Relaxed structures: Pnma GdScO3(100) on I-42d CuInS2(110)

2 cells of GdScO3(100) on 2 of CuInS2(110), with [010] along [1-10]; the film is strained by +1.8% and −1.7% in the plane and +0.2% along its normal. The learned potential PET-MAD placed the film on the substrate, for up to three pairs of terminations. DFT then relaxed up to 6 Å on each side of the interface, with the rest of the substrate held and the rest of the film rigid, and the same atoms of each slab alone.

The interface (24 Cu, 28 Gd, 24 In, 84 O, 48 S and 28 Sc atoms), relaxed in r2SCAN+rVV10:
236
Lattice="4.4591 6.3681 0 -9.0945 6.3681 0 0 0 56" pbc="T T F"
S 1.046 3.769 6.904
S -1.272 10.137 6.904
S -1.075 0.843 7.028
S -3.393 7.211 7.028
In -5.427 5.997 7.636
In 1.35 5.997 7.636
Cu -0.854 2.984 7.704
Cu -3.172 9.352 7.704
Cu -4.719 3.312 8.886
Cu 2.058 3.312 8.886
S -2.435 3.916 8.973
S -4.753 10.284 8.973
In -9.027 6.399 9.053
In -2.251 6.399 9.053
S -6.765 7.344 9.193
S 0.012 7.344 9.193
S -5.639 4.064 10.879
S 1.138 4.064 10.879
In -1.183 3.179 10.988
Cu -5.688 6.367 10.988
Cu 1.089 6.367 10.988
In -3.501 9.547 10.988
S -3.504 7.072 11.113
S 3.273 7.072 11.113
S -6.908 7.072 12.825
S -0.131 7.072 12.825
Cu 0 0 12.938
In -4.547 3.184 12.938
In 2.229 3.184 12.938
Cu -2.318 6.368 12.938
S -2.231 4.072 13.05
S -4.549 10.441 13.05
S -1.072 0.888 14.768
S -3.39 7.256 14.768
Cu -1.159 3.184 14.881
In -5.706 6.368 14.881
In 1.071 6.368 14.881
Cu -3.477 9.552 14.881
S 1.028 3.888 14.994
S -1.29 10.256 14.994
S -2.36 3.888 16.712
S -4.678 10.256 16.712
In 0 0 16.824
Cu -4.547 3.184 16.824
Cu 2.23 3.184 16.824
In -2.318 6.368 16.824
S -6.778 7.256 16.937
S -0.001 7.257 16.937
S -5.619 4.072 18.655
S 1.157 4.073 18.655
In -1.159 3.184 18.768
Cu -5.706 6.368 18.768
Cu 1.071 6.368 18.768
In -3.477 9.552 18.768
S -3.519 7.072 18.881
S 3.257 7.072 18.881
S -6.908 7.072 20.599
S -0.131 7.072 20.599
Cu 0 0 20.712
In -4.547 3.184 20.712
In 2.23 3.184 20.712
Cu -2.318 6.368 20.712
S -2.231 4.072 20.824
S -4.549 10.441 20.824
S -1.072 0.888 22.542
S -3.39 7.256 22.542
Cu -1.159 3.184 22.655
In -5.706 6.368 22.655
In 1.071 6.368 22.655
Cu -3.477 9.552 22.655
S 1.028 3.888 22.768
S -1.29 10.256 22.768
S -4.715 10.261 24.423
S -2.354 3.89 24.489
In 0 0.008 24.618
Cu -4.539 3.208 24.596
In -2.314 6.37 24.616
Cu -6.872 9.498 24.579
S 0.002 7.284 24.693
S -6.76 7.224 24.757
S -5.615 4.136 26.415
S 1.146 4.114 26.356
In -3.428 9.501 26.387
In -1.136 3.181 26.524
Cu 1.12 6.415 26.496
Cu -5.722 6.435 26.678
S -3.498 7.04 26.702
S 3.303 7.091 26.705
In -0.199 9.238 28.283
In -6.705 9.646 28.288
S -0.039 6.853 28.396
S -4.422 10.512 28.365
Cu -2.23 6.262 28.474
Cu -8.926 6.434 28.47
S -2.325 3.905 28.625
S -6.729 7.179 28.646
O 1.758 3.802 30.227
O -0.838 9.773 30.225
O 3.72 6.643 30.314
O -2.86 6.948 30.313
Gd -3.394 4.787 31.044
Gd -7.977 7.885 31.041
Sc 0.188 4.732 31.212
Sc 2.317 7.793 31.192
Sc -4.419 7.873 31.193
O -3.914 9.803 31.189
Sc -2.26 10.917 31.218
O 0.695 6.651 31.299
O -0.604 2.829 31.454
O -5.198 5.94 31.475
Gd -1.145 7.824 31.509
Gd -5.634 11.119 31.53
O -3.237 2.891 32.319
O -1.562 5.291 32.288
O -7.835 5.996 32.298
O -6.154 8.397 32.327
O 1.227 4.451 32.926
O -1.655 10.025 32.919
O 2.925 6.936 32.965
O -3.395 7.606 32.961
Gd -1.159 3.153 33.674
Gd -5.701 6.359 33.681
O -0.586 7.505 33.769
O -5.113 10.686 33.768
Sc -6.754 9.467 34.049
Sc 0.01 9.456 34.041
Sc -2.218 6.283 34.064
Sc -4.538 12.644 34.072
O 0.654 1.902 34.283
O -3.904 5.082 34.279
Gd 1.215 6.27 34.333
Gd -3.34 9.415 34.356
O -1.117 4.899 35.15
O -2.786 2.515 35.15
O -7.323 5.72 35.16
O -5.646 8.098 35.155
O 1.736 4.11 35.796
O 3.389 6.499 35.793
O -2.811 7.294 35.796
O -1.158 9.683 35.793
Gd -3.291 4.661 36.542
Gd -7.839 7.845 36.542
O 0.554 6.704 36.586
O -3.993 9.888 36.586
Sc 0.034 4.704 36.897
Sc -4.513 7.888 36.897
Sc 2.265 7.886 36.898
Sc -2.282 11.07 36.898
O -0.487 2.705 37.207
O -5.034 5.889 37.207
Gd -1.188 7.927 37.248
Gd -5.735 11.111 37.248
O -3.322 2.906 37.998
O -1.673 5.302 37.993
O -7.869 6.09 37.998
O -6.22 8.486 37.993
O 1.178 4.501 38.671
O 2.831 6.891 38.675
O -3.369 7.685 38.671
O -1.716 10.075 38.675
Gd -1.145 3.154 39.421
Gd -5.692 6.338 39.421
O -0.533 7.48 39.461
O -5.08 10.664 39.461
Sc -2.243 6.295 39.769
Sc -6.79 9.479 39.769
Sc -0.011 9.479 39.77
Sc -4.558 12.664 39.77
O 0.597 1.928 40.082
O -3.951 5.112 40.082
Gd 1.212 6.255 40.126
Gd -3.335 9.439 40.126
O -2.765 2.513 40.869
O -1.121 4.907 40.877
O -7.313 5.697 40.869
O -5.668 8.091 40.877
O 1.736 4.11 41.548
O 3.389 6.499 41.544
O -2.811 7.294 41.548
O -1.158 9.683 41.544
Gd -3.291 4.661 42.293
O 0.554 6.704 42.337
Gd -7.839 7.845 42.293
O -3.993 9.888 42.337
Sc 0.034 4.704 42.649
Sc -4.513 7.888 42.649
Sc 2.265 7.886 42.649
Sc -2.282 11.07 42.649
O -0.487 2.705 42.959
O -5.034 5.889 42.959
Gd -1.188 7.927 42.999
Gd -5.735 11.111 42.999
O -3.322 2.906 43.749
O -1.673 5.302 43.744
O -7.869 6.09 43.749
O -6.22 8.486 43.744
O 1.199 4.51 44.37
O 2.851 6.847 44.363
O -3.349 7.694 44.37
O -1.697 10.031 44.363
Gd -1.157 3.166 45.122
Gd -5.704 6.349 45.122
O -0.569 7.495 45.266
O -5.116 10.679 45.266
Sc -4.492 3.15 45.505
Sc -9.04 6.334 45.505
Sc -2.289 6.304 45.505
Sc -6.837 9.488 45.505
O 0.575 1.949 45.867
O -3.972 5.133 45.867
Gd 1.255 6.224 45.857
Gd -3.293 9.408 45.857
O -2.772 2.51 46.511
O -1.107 4.904 46.515
O -7.32 5.695 46.511
O -5.654 8.088 46.515
O 1.63 4.212 47.202
O 3.271 6.55 47.199
O -2.917 7.396 47.202
O -1.276 9.734 47.199
Gd 1.094 1.592 48.148
Gd -3.454 4.776 48.148
O 0.694 6.613 48.091
O -3.854 9.797 48.091
Sc -2.298 1.736 48.272
Sc -0.208 4.725 48.273
Sc -6.846 4.92 48.272
Sc -4.755 7.909 48.273
Gd -1.05 7.835 48.434
Gd -5.597 11.019 48.434
O -0.604 2.777 48.724
O -5.152 5.961 48.724
O -3.776 2.801 49.12
O -1.711 5.749 49.126
O -8.323 5.986 49.12
O -6.258 8.933 49.126

The strained slab of Pnma GdScO3(100) alone (28 Gd, 84 O and 28 Sc atoms), relaxed in r2SCAN+rVV10:
140
Lattice="4.4591 6.3681 0 -9.0945 6.3681 0 0 0 32" pbc="T T F"
O 1.777 3.667 6.59
O 3.834 6.605 6.59
O -2.77 6.851 6.59
O -0.713 9.789 6.59
O 0.685 6.621 7.021
O -3.862 9.805 7.021
Gd -3.416 4.747 7.274
Gd -7.964 7.931 7.274
Sc 0.283 4.679 7.453
Sc 2.372 7.663 7.452
Sc -4.264 7.863 7.453
Sc -2.176 10.847 7.452
O -0.648 2.809 7.592
O -5.195 5.993 7.592
Gd -1.032 7.823 7.628
Gd -5.579 11.007 7.628
O -3.201 2.818 8.546
O -1.529 5.204 8.545
O -7.748 6.003 8.546
O -6.076 8.387 8.545
O 1.2 4.462 9.21
O 2.889 6.879 9.21
O -3.347 7.646 9.21
O -1.658 10.063 9.21
Gd -1.159 3.164 9.88
Gd -5.706 6.349 9.88
O -0.506 7.456 9.92
O -5.053 10.64 9.92
Sc -2.168 6.268 10.252
Sc 0.039 9.425 10.252
Sc -6.715 9.452 10.252
Sc -4.508 12.609 10.252
O 0.678 1.882 10.446
O -3.869 5.066 10.446
Gd 1.253 6.223 10.638
Gd -3.295 9.407 10.638
O -2.765 2.522 11.393
O -1.098 4.893 11.39
O -7.313 5.706 11.393
O -5.646 8.077 11.39
O 1.759 4.095 12.024
O 3.413 6.484 12.021
O -2.788 7.279 12.024
O -1.135 9.668 12.021
Gd -3.268 4.646 12.77
O 0.578 6.689 12.814
Gd -7.815 7.83 12.77
O -3.97 9.873 12.814
Sc 0.057 4.689 13.125
Sc -4.49 7.873 13.125
Sc 2.288 7.872 13.126
Sc -2.259 11.056 13.126
O -0.463 2.69 13.435
O -5.011 5.874 13.435
Gd -1.164 7.912 13.476
Gd -5.712 11.096 13.476
O -3.299 2.892 14.226
O -1.649 5.287 14.221
O -7.846 6.076 14.226
O -6.197 8.471 14.221
O 1.201 4.486 14.899
O 2.854 6.876 14.902
O -3.346 7.67 14.899
O -1.693 10.06 14.902
Gd -1.122 3.14 15.649
Gd -5.669 6.324 15.649
O -0.51 7.465 15.689
O -5.057 10.649 15.689
Sc -2.22 6.28 15.997
Sc -6.767 9.464 15.997
Sc 0.012 9.465 15.998
Sc -4.535 12.649 15.998
O 0.62 1.913 16.31
O -3.927 5.097 16.31
Gd 1.236 6.24 16.353
Gd -3.312 9.424 16.353
O -2.742 2.498 17.097
O -1.097 4.893 17.105
O -7.289 5.683 17.097
O -5.645 8.077 17.105
O 1.759 4.095 17.776
O 3.413 6.484 17.772
O -2.788 7.279 17.776
O -1.135 9.668 17.772
Gd -3.268 4.646 18.521
Gd -7.815 7.83 18.521
O 0.578 6.689 18.565
O -3.97 9.873 18.565
Sc 0.057 4.689 18.877
Sc -4.49 7.873 18.877
Sc 2.288 7.872 18.877
Sc -2.259 11.056 18.877
O -0.463 2.69 19.186
O -5.011 5.874 19.186
Gd -1.164 7.912 19.227
Gd -5.712 11.096 19.227
O -3.299 2.892 19.977
O -1.649 5.287 19.972
O -7.846 6.076 19.977
O -6.197 8.471 19.972
O 1.222 4.496 20.599
O 2.874 6.832 20.591
O -3.325 7.68 20.599
O -1.673 10.016 20.591
Gd -1.133 3.151 21.35
Gd -5.681 6.335 21.35
O -0.546 7.48 21.494
O -5.093 10.664 21.494
Sc -4.469 3.136 21.732
Sc -9.016 6.32 21.732
Sc -2.266 6.29 21.733
Sc -6.813 9.474 21.733
O 0.598 1.934 22.095
O -3.949 5.118 22.095
Gd 1.278 6.209 22.085
Gd -3.27 9.393 22.085
O -2.749 2.496 22.738
O -1.083 4.89 22.743
O -7.296 5.68 22.738
O -5.631 8.074 22.743
O 1.653 4.197 23.43
O 3.294 6.535 23.427
O -2.894 7.381 23.43
O -1.253 9.72 23.427
O 0.717 6.598 24.319
O -3.831 9.782 24.319
Gd -3.431 4.761 24.376
Gd -7.978 7.945 24.376
Sc -2.275 1.721 24.5
Sc -0.184 4.711 24.501
Sc -6.822 4.905 24.5
Sc -4.732 7.895 24.501
Gd -1.027 7.82 24.662
Gd -5.574 11.004 24.662
O -0.581 2.762 24.952
O -5.128 5.946 24.952
O -3.753 2.787 25.348
O -8.3 5.971 25.348
O -1.688 5.734 25.354
O -6.235 8.918 25.354
